Relaxed structures from a DFT study of Pt on Si's site at the 90° Shockley partial in Si (Fd-3m)

They can include metastable forms and reference structures, such as a clean host or a free molecule. Learned potentials proposed many of the starting structures, and made any amorphous part.

The defect in the dipole's cell (PtSi575, charge -1, net moment 1 μB), relaxed in r2SCAN:
576
Lattice="18.8602 -18.9094 0.0129 21.0645 18.9094 -0.0214 0 0 15.3992" pbc="T T T"
Si 19.636 -16.148 0.014
Si 21.824 -15.347 0.018
Si 15.064 -13 0.01
Si 21.737 -12.989 0.014
Si 17.287 -12.204 0.015
Si 23.922 -12.159 0.015
Si 10.544 -9.873 0.014
Si 17.262 -9.839 0.013
Si 23.901 -9.817 0.014
Si 19.488 -9.052 0.015
Si 19.523 -6.693 0.017
Si 26.133 -6.696 0.011
Si 8.259 -5.883 0.008
Si 15.072 -5.898 0.008
Si 21.75 -5.901 0.016
Si 28.344 -5.938 0.034
Si 28.384 -3.592 0.045
Si 15.174 -3.532 0.009
Si 21.859 -3.545 0.021
Si 3.677 -2.756 0.016
Si 17.449 -2.758 0.012
Si 24.087 -2.747 0.015
Si 17.747 -0.408 0.019
Si 24.38 -0.4 0.018
Si 1.076 0.398 0.02
Si 19.987 0.396 0.004
Si 26.979 2.642 -0.009
Si 20.265 2.746 0.014
Si 33.997 2.701 -0.001
Si 7.339 2.791 0.003
Si 13.746 2.891 0.021
Si 29.292 3.403 0.034
Si 22.515 3.541 0.014
Si 36.209 3.543 -0.004
Si 15.957 3.601 0.012
Si 29.348 5.807 0.015
Si 16.018 5.936 0.012
Si 22.62 5.9 0.009
Si 31.596 6.632 -0.006
Si 18.228 6.708 0.006
Si 24.864 6.677 0.009
Si 24.892 9.044 0.003
Si 11.643 9.06 -0.007
Si 18.248 9.055 0.004
Si 13.849 9.82 0.024
Si 20.456 9.849 -0.002
Si 27.128 9.828 0.011
Si 13.823 12.152 0.049
Si 20.419 12.206 -0.008
Si 27.102 12.204 -0.002
Si 22.628 12.997 -0.009
Si 22.533 15.356 -0.014
Si 30.594 -2.876 0.148
Si 3.343 -0.397 0.076
Si 7.628 0.428 0.071
Si 13.352 0.609 0.267
Si 31.087 -0.624 0.628
Si 11.137 0.614 1.258
Si 33.305 -0.602 1.637
Si 11.723 -3.425 1.808
Si 10.579 2.865 1.763
Si 16.315 -16.147 1.931
Si 18.517 -15.346 1.939
Si 18.419 -12.989 1.936
Si 25.024 -12.958 1.925
Si 13.89 -12.259 1.934
Si 20.627 -12.198 1.938
Si 13.891 -9.866 1.928
Si 20.598 -9.841 1.936
Si 27.188 -9.82 1.912
Si 16.131 -9.065 1.94
Si 29.408 -9.102 1.932
Si 9.429 -9.043 1.94
Si 22.806 -9.041 1.94
Si 29.404 -6.785 1.939
Si 16.169 -6.688 1.944
Si 22.838 -6.69 1.941
Si 9.435 -6.638 1.929
Si 18.416 -5.908 1.943
Si 25.052 -5.906 1.935
Si 11.688 -5.825 1.87
Si 25.141 -3.555 1.94
Si 4.832 -3.533 1.945
Si 18.523 -3.545 1.95
Si 33.744 -2.889 1.916
Si 20.773 -2.752 1.943
Si 14.062 -2.703 1.913
Si 21.017 -0.397 1.948
Si 27.545 -0.413 1.885
Si 23.267 0.398 1.92
Si 37.691 0.401 1.889
Si 23.611 2.744 1.939
Si 4.073 2.762 1.932
Si 16.971 2.751 1.942
Si 32.715 3.377 1.919
Si 19.197 3.544 1.94
Si 25.904 3.496 1.927
Si 6.225 3.608 1.906
Si 12.714 3.726 1.926
Si 32.713 5.793 1.914
Si 19.3 5.9 1.933
Si 25.981 5.871 1.931
Si 12.736 6.033 1.934
Si 14.952 6.733 1.937
Si 21.523 6.698 1.932
Si 8.342 6.767 1.866
Si 28.265 9.026 1.934
Si 14.955 9.06 1.944
Si 21.555 9.058 1.926
Si 17.153 9.846 1.928
Si 23.78 9.848 1.925
Si 17.115 12.189 1.921
Si 23.754 12.213 1.92
Si 19.306 12.989 1.917
Si 25.978 13.01 1.923
Si 19.206 15.34 1.904
Si 21.391 16.145 1.908
Si 21.068 18.503 1.911
Si 31.597 -6.02 2.016
Si 27.355 -2.777 1.966
Si 7.057 -2.705 1.955
Si 14.534 -0.375 2.014
Si 4.475 0.415 1.997
Si 16.753 0.397 1.968
Si 30.363 2.632 2.014
Si 28.245 6.625 1.954
Si 31.58 -3.696 2.076
Si 6.789 -0.339 2.106
Si 29.76 0.328 2.289
Si 11.238 -0.343 3.468
Si 34.252 0.335 3.644
Si 9.468 3.682 3.698
Si 26.09 -9.07 3.845
Si 12.775 -9.033 3.845
Si 12.794 -6.633 3.826
Si 10.662 -2.649 3.756
Si 36.563 -0.416 3.766
Si 1.093 0.405 3.834
Si 26.503 0.367 3.802
Si 33.979 2.7 3.814
Si 13.688 2.779 3.833
Si 36.203 3.53 3.827
Si 9.45 6.006 3.768
Si 31.603 6.631 3.848
Si 24.872 6.692 3.85
Si 18.238 9.036 3.849
Si 24.907 9.066 3.848
Si 20.412 12.195 3.843
Si 27.145 12.254 3.843
Si 22.618 12.988 3.841
Si 22.516 15.345 3.833
Si 18.107 16.147 3.828
Si 19.642 -16.145 3.863
Si 21.828 -15.342 3.868
Si 15.061 -13.013 3.853
Si 21.732 -12.991 3.863
Si 17.285 -12.214 3.859
Si 23.925 -12.194 3.86
Si 10.546 -9.873 3.86
Si 23.891 -9.851 3.861
Si 17.263 -9.849 3.86
Si 19.488 -9.06 3.862
Si 19.525 -6.7 3.863
Si 26.094 -6.742 3.858
Si 28.31 -6.043 3.857
Si 15.056 -5.872 3.867
Si 21.749 -5.904 3.865
Si 8.322 -5.803 3.862
Si 28.326 -3.735 3.865
Si 34.816 -3.609 3.865
Si 15.132 -3.495 3.876
Si 21.853 -3.549 3.866
Si 8.311 -3.387 3.854
Si 3.652 -2.764 3.859
Si 24.078 -2.758 3.863
Si 17.425 -2.745 3.877
Si 3.327 -0.404 3.864
Si 17.714 -0.394 3.939
Si 24.284 -0.402 3.855
Si 13.437 0.422 3.908
Si 19.976 0.399 3.901
Si 20.269 2.749 3.868
Si 26.974 2.697 3.884
Si 7.293 2.893 3.858
Si 15.907 3.547 3.863
Si 22.519 3.547 3.861
Si 29.351 5.817 3.908
Si 15.997 5.898 3.861
Si 22.626 5.909 3.856
Si 18.211 6.685 3.856
Si 11.644 6.767 3.857
Si 11.641 9.086 3.864
Si 13.859 9.808 3.876
Si 20.446 9.838 3.851
Si 27.149 9.862 3.851
Si 13.844 12.13 3.902
Si 16.019 12.956 3.855
Si 30.463 -2.878 4.006
Si 29.314 3.416 3.966
Si 7.702 0.603 4.123
Si 29.897 -0.626 4.493
Si 9.906 0.606 5.126
Si 27.697 -0.615 5.53
Si 10.445 2.849 5.631
Si 11.714 -3.435 5.742
Si 33.423 -0.429 5.678
Si 37.693 0.396 5.689
Si 8.356 6.748 5.719
Si 21.098 18.512 5.734
Si 16.295 -16.155 5.777
Si 18.503 -15.356 5.787
Si 18.411 -12.997 5.788
Si 25.022 -12.944 5.799
Si 13.938 -12.208 5.779
Si 20.62 -12.207 5.79
Si 20.589 -9.851 5.79
Si 13.916 -9.831 5.769
Si 27.195 -9.829 5.766
Si 22.797 -9.058 5.786
Si 29.401 -9.067 5.797
Si 9.429 -9.046 5.786
Si 16.151 -9.048 5.783
Si 16.185 -6.68 5.782
Si 22.822 -6.711 5.791
Si 29.398 -6.745 5.805
Si 9.435 -6.645 5.784
Si 31.605 -6.01 5.832
Si 18.43 -5.905 5.788
Si 25.033 -5.941 5.785
Si 11.683 -5.832 5.764
Si 25.095 -3.605 5.792
Si 4.816 -3.549 5.777
Si 18.54 -3.546 5.791
Si 27.307 -2.898 5.777
Si 33.703 -2.794 5.768
Si 7.026 -2.707 5.769
Si 14.023 -2.697 5.825
Si 20.79 -2.75 5.795
Si 21.066 -0.399 5.81
Si 4.311 0.408 5.818
Si 23.302 0.405 5.803
Si 16.958 2.747 5.794
Si 4.075 2.773 5.782
Si 23.601 2.755 5.793
Si 19.192 3.538 5.791
Si 25.874 3.532 5.79
Si 32.854 3.504 5.774
Si 6.233 3.63 5.802
Si 12.66 3.579 5.759
Si 12.705 5.923 5.767
Si 19.297 5.898 5.784
Si 25.97 5.898 5.783
Si 32.782 5.879 5.768
Si 14.919 6.685 5.785
Si 21.524 6.691 5.783
Si 28.226 6.668 5.802
Si 14.941 9.022 5.794
Si 21.554 9.052 5.776
Si 28.257 9.053 5.782
Si 17.146 9.814 5.774
Si 23.778 9.842 5.773
Si 17.122 12.156 5.765
Si 23.747 12.205 5.766
Si 19.305 12.988 5.766
Si 25.97 12.997 5.767
Si 19.217 15.346 5.755
Si 21.403 16.149 5.759
Si 31.58 -3.687 5.874
Si 6.522 -0.373 5.882
Si 16.595 0.404 5.867
Si 30.63 2.676 5.871
Si 14.271 -0.336 5.958
Si 31.238 0.364 6.114
Si 9.812 -0.373 7.312
Si 26.784 0.331 7.541
Si 10.409 -2.681 7.598
Si 36.723 -0.41 7.647
Si 34.516 0.37 7.576
Si 9.463 3.675 7.591
Si 9.441 5.997 7.646
Si 19.635 -16.148 7.715
Si 21.824 -15.347 7.718
Si 15.071 -12.996 7.71
Si 21.737 -12.989 7.715
Si 17.292 -12.2 7.715
Si 23.922 -12.159 7.716
Si 10.55 -9.863 7.713
Si 17.265 -9.835 7.714
Si 23.901 -9.817 7.714
Si 12.787 -9.051 7.696
Si 19.491 -9.049 7.715
Si 26.108 -9.035 7.692
Si 12.819 -6.665 7.676
Si 19.527 -6.688 7.718
Si 26.132 -6.695 7.711
Si 8.259 -5.881 7.708
Si 15.076 -5.895 7.71
Si 21.756 -5.897 7.718
Si 28.345 -5.93 7.727
Si 28.387 -3.585 7.741
Si 34.813 -3.636 7.666
Si 8.185 -3.508 7.697
Si 15.178 -3.529 7.712
Si 21.868 -3.537 7.723
Si 3.677 -2.755 7.717
Si 17.456 -2.755 7.719
Si 24.104 -2.748 7.72
Si 17.76 -0.407 7.733
Si 24.468 -0.405 7.661
Si 1.073 0.398 7.725
Si 20.008 0.395 7.729
Si 20.269 2.747 7.719
Si 27.025 2.694 7.671
Si 34.013 2.705 7.702
Si 7.337 2.791 7.703
Si 13.745 2.891 7.722
Si 29.333 3.438 7.73
Si 22.519 3.541 7.723
Si 36.221 3.548 7.696
Si 15.955 3.602 7.715
Si 29.361 5.834 7.71
Si 16.017 5.937 7.713
Si 22.621 5.902 7.712
Si 31.609 6.645 7.692
Si 11.646 6.737 7.686
Si 18.227 6.71 7.708
Si 24.863 6.685 7.71
Si 11.643 9.059 7.694
Si 18.248 9.057 7.705
Si 24.891 9.051 7.702
Si 13.854 9.809 7.716
Si 27.127 9.832 7.71
Si 20.455 9.852 7.7
Si 13.833 12.137 7.739
Si 20.42 12.207 7.693
Si 27.102 12.207 7.698
Si 16.022 12.937 7.679
Si 22.628 12.999 7.693
Si 22.533 15.357 7.689
Si 18.106 16.135 7.676
Si 30.606 -2.869 7.832
Si 3.341 -0.396 7.778
Si 7.626 0.428 7.771
Si 13.349 0.609 7.97
Si 31.155 -0.619 8.281
Si 11.134 0.615 8.959
Si 33.336 -0.615 9.328
Si 11.723 -3.424 9.508
Si 10.577 2.866 9.463
Si 16.316 -16.146 9.637
Si 18.518 -15.344 9.641
Si 18.421 -12.987 9.638
Si 25.023 -12.957 9.626
Si 13.897 -12.252 9.634
Si 20.629 -12.194 9.638
Si 13.897 -9.859 9.629
Si 20.602 -9.837 9.637
Si 27.187 -9.817 9.614
Si 16.137 -9.059 9.641
Si 29.405 -9.094 9.63
Si 9.432 -9.039 9.639
Si 22.811 -9.035 9.641
Si 29.399 -6.774 9.64
Si 16.176 -6.682 9.646
Si 22.847 -6.683 9.642
Si 9.436 -6.635 9.628
Si 18.425 -5.903 9.646
Si 25.062 -5.895 9.637
Si 11.689 -5.823 9.57
Si 4.832 -3.533 9.646
Si 25.168 -3.54 9.649
Si 33.755 -2.903 9.606
Si 14.062 -2.702 9.614
Si 21.102 -0.397 9.649
Si 27.64 -0.398 9.58
Si 23.4 0.384 9.627
Si 37.693 0.401 9.608
Si 23.64 2.74 9.635
Si 4.072 2.763 9.633
Si 16.971 2.754 9.643
Si 32.732 3.391 9.618
Si 19.198 3.546 9.642
Si 25.926 3.493 9.626
Si 6.224 3.609 9.607
Si 12.712 3.727 9.626
Si 32.722 5.805 9.614
Si 19.3 5.901 9.634
Si 25.992 5.872 9.621
Si 12.735 6.035 9.634
Si 14.951 6.735 9.638
Si 21.524 6.698 9.634
Si 8.341 6.77 9.567
Si 28.267 9.032 9.632
Si 14.954 9.062 9.645
Si 21.555 9.059 9.627
Si 17.152 9.847 9.628
Si 23.781 9.848 9.626
Si 17.115 12.19 9.622
Si 23.754 12.213 9.622
Si 19.306 12.99 9.619
Si 25.978 13.01 9.624
Si 19.206 15.341 9.607
Si 21.391 16.146 9.611
Si 21.069 18.504 9.621
Si 31.603 -6.041 9.696
Si 31.597 -3.728 9.746
Si 18.54 -3.538 9.653
Si 27.387 -2.763 9.675
Si 7.056 -2.705 9.656
Si 20.797 -2.746 9.652
Si 14.534 -0.374 9.715
Si 4.474 0.416 9.698
Si 16.752 0.399 9.671
Si 30.388 2.658 9.707
Si 28.252 6.634 9.652
Si 6.788 -0.338 9.807
Si 29.859 0.346 9.92
Si 11.235 -0.343 11.166
Si 34.214 0.326 11.362
Si 9.467 3.683 11.398
Si 26.091 -9.06 11.547
Si 12.778 -9.029 11.545
Si 12.796 -6.63 11.525
Si 10.661 -2.649 11.456
Si 36.539 -0.417 11.476
Si 1.094 0.406 11.541
Si 33.968 2.697 11.522
Si 13.687 2.78 11.532
Si 36.195 3.527 11.53
Si 9.449 6.008 11.468
Si 31.608 6.639 11.547
Si 24.88 6.681 11.547
Si 24.91 9.058 11.545
Si 20.41 12.196 11.544
Si 27.146 12.252 11.544
Si 22.618 12.987 11.543
Si 22.515 15.344 11.536
Si 18.1 16.147 11.53
Si 19.642 -16.144 11.566
Si 21.828 -15.34 11.57
Si 15.059 -13.014 11.555
Si 21.733 -12.989 11.564
Si 17.284 -12.213 11.56
Si 23.925 -12.19 11.561
Si 10.549 -9.868 11.559
Si 17.266 -9.847 11.561
Si 23.894 -9.846 11.562
Si 19.493 -9.055 11.563
Si 19.536 -6.694 11.565
Si 26.099 -6.73 11.563
Si 28.307 -6.018 11.559
Si 15.059 -5.869 11.567
Si 21.763 -5.893 11.568
Si 8.322 -5.804 11.562
Si 28.343 -3.706 11.594
Si 34.811 -3.613 11.567
Si 15.135 -3.492 11.574
Si 21.888 -3.537 11.573
Si 8.31 -3.388 11.554
Si 3.651 -2.765 11.561
Si 17.43 -2.743 11.574
Si 24.124 -2.743 11.584
Si 3.328 -0.404 11.567
Si 17.733 -0.394 11.629
Si 24.434 -0.396 11.596
Si 13.433 0.423 11.606
Si 20.007 0.395 11.584
Si 26.707 0.362 11.583
Si 20.28 2.748 11.562
Si 27.008 2.709 11.587
Si 7.293 2.893 11.558
Si 22.532 3.538 11.556
Si 15.905 3.551 11.563
Si 29.361 5.827 11.604
Si 15.995 5.903 11.562
Si 22.632 5.903 11.552
Si 18.21 6.687 11.556
Si 11.642 6.772 11.555
Si 18.237 9.038 11.55
Si 11.637 9.091 11.562
Si 13.856 9.812 11.577
Si 20.445 9.839 11.552
Si 27.15 9.859 11.552
Si 13.838 12.134 11.603
Si 16.015 12.954 11.556
Si 30.508 -2.906 11.656
Si 29.326 3.434 11.661
Si 7.703 0.603 11.823
Si 29.868 -0.685 12.047
Si 9.907 0.607 12.826
Si 10.445 2.85 13.33
Si 11.713 -3.435 13.441
Pt 27.906 -0.475 13.375
Si 33.332 -0.45 13.382
Si 37.679 0.393 13.393
Si 8.356 6.749 13.418
Si 21.089 18.511 13.436
Si 16.291 -16.155 13.479
Si 18.5 -15.355 13.488
Si 18.412 -12.995 13.488
Si 25.022 -12.943 13.499
Si 13.93 -12.213 13.48
Si 20.622 -12.201 13.489
Si 13.913 -9.835 13.469
Si 20.597 -9.843 13.49
Si 27.194 -9.827 13.465
Si 29.399 -9.063 13.496
Si 9.428 -9.049 13.486
Si 16.149 -9.05 13.482
Si 22.806 -9.042 13.486
Si 16.185 -6.682 13.481
Si 22.844 -6.69 13.493
Si 29.39 -6.742 13.503
Si 9.434 -6.647 13.484
Si 31.596 -6.005 13.536
Si 18.431 -5.905 13.486
Si 25.058 -5.897 13.491
Si 11.682 -5.833 13.464
Si 4.816 -3.55 13.477
Si 18.544 -3.546 13.486
Si 25.183 -3.548 13.512
Si 27.39 -2.756 13.505
Si 33.692 -2.801 13.47
Si 7.026 -2.708 13.469
Si 14.023 -2.697 13.522
Si 20.795 -2.749 13.49
Si 21.081 -0.399 13.496
Si 4.315 0.409 13.518
Si 23.323 0.397 13.493
Si 16.959 2.747 13.489
Si 23.608 2.748 13.489
Si 4.076 2.774 13.481
Si 19.194 3.537 13.483
Si 25.883 3.517 13.493
Si 32.827 3.494 13.477
Si 6.234 3.631 13.502
Si 12.659 3.581 13.458
Si 12.703 5.926 13.465
Si 19.298 5.897 13.48
Si 25.974 5.884 13.483
Si 32.772 5.871 13.469
Si 14.917 6.691 13.487
Si 21.526 6.688 13.477
Si 28.228 6.659 13.503
Si 14.937 9.03 13.498
Si 21.555 9.049 13.473
Si 28.257 9.046 13.483
Si 17.144 9.816 13.476
Si 23.781 9.835 13.471
Si 17.117 12.158 13.467
Si 23.749 12.2 13.465
Si 19.301 12.988 13.466
Si 25.971 12.994 13.467
Si 19.209 15.346 13.457
Si 21.397 16.148 13.461
Si 31.568 -3.685 13.573
Si 6.524 -0.374 13.582
Si 16.596 0.405 13.552
Si 30.598 2.656 13.572
Si 14.271 -0.336 13.651
Si 31.092 0.324 13.813
Si 9.814 -0.374 15.012
Si 26.655 0.277 15.243
Si 10.41 -2.682 15.297
Si 36.687 -0.413 15.34
Si 34.464 0.362 15.261
Si 9.464 3.675 15.29
Si 9.441 5.997 15.344
Si 12.781 -9.057 15.396
Si 26.108 -9.036 15.391
Si 12.815 -6.67 15.375
Si 34.799 -3.633 15.373
Si 8.185 -3.51 15.397
Si 11.647 6.737 15.386
Si 16.015 12.941 15.382
Si 18.095 16.134 15.378
